Relaxed structures: PbI2 on MoSeTe

In the stack, the two sheets are strained by up to about 3% to share a cell.

The stack (I8Mo7Pb4Se7Te7), relaxed in r2SCAN+rVV10:
33
Lattice="9.0939 0 0 -4.547 7.8756 0 0 0 25.096" pbc="T T F"
Se 3.898 0.752 7.005
Se 0.65 1.874 7.005
Se 6.494 3 7.005
Se 3.248 4.124 7.006
Se 0 5.25 7.002
Se -3.249 6.376 7.004
Se 2.599 7.501 7.005
Mo 0 0 8.607
Mo 5.847 1.125 8.608
Mo 2.598 2.25 8.609
Mo -0.65 3.374 8.604
Mo 5.196 4.501 8.608
Mo 1.95 5.625 8.605
Mo -1.299 6.752 8.602
Te -0.003 5.249 10.44
Te 3.901 0.748 10.454
Te 0.647 1.876 10.458
Te 6.494 3.004 10.456
Te 3.246 4.124 10.459
Te -3.244 6.379 10.452
Te 2.598 7.498 10.457
I 2.582 1.484 14.318
I 7.131 1.482 14.318
I 0.313 5.422 14.33
I 4.855 5.417 14.319
Pb 0.31 0.171 16.215
Pb 4.857 0.17 16.215
Pb -1.964 4.107 16.216
Pb 2.584 4.108 16.215
I 0.31 2.794 18.1
I 4.858 2.795 18.101
I -1.963 6.733 18.1
I 2.584 6.733 18.1
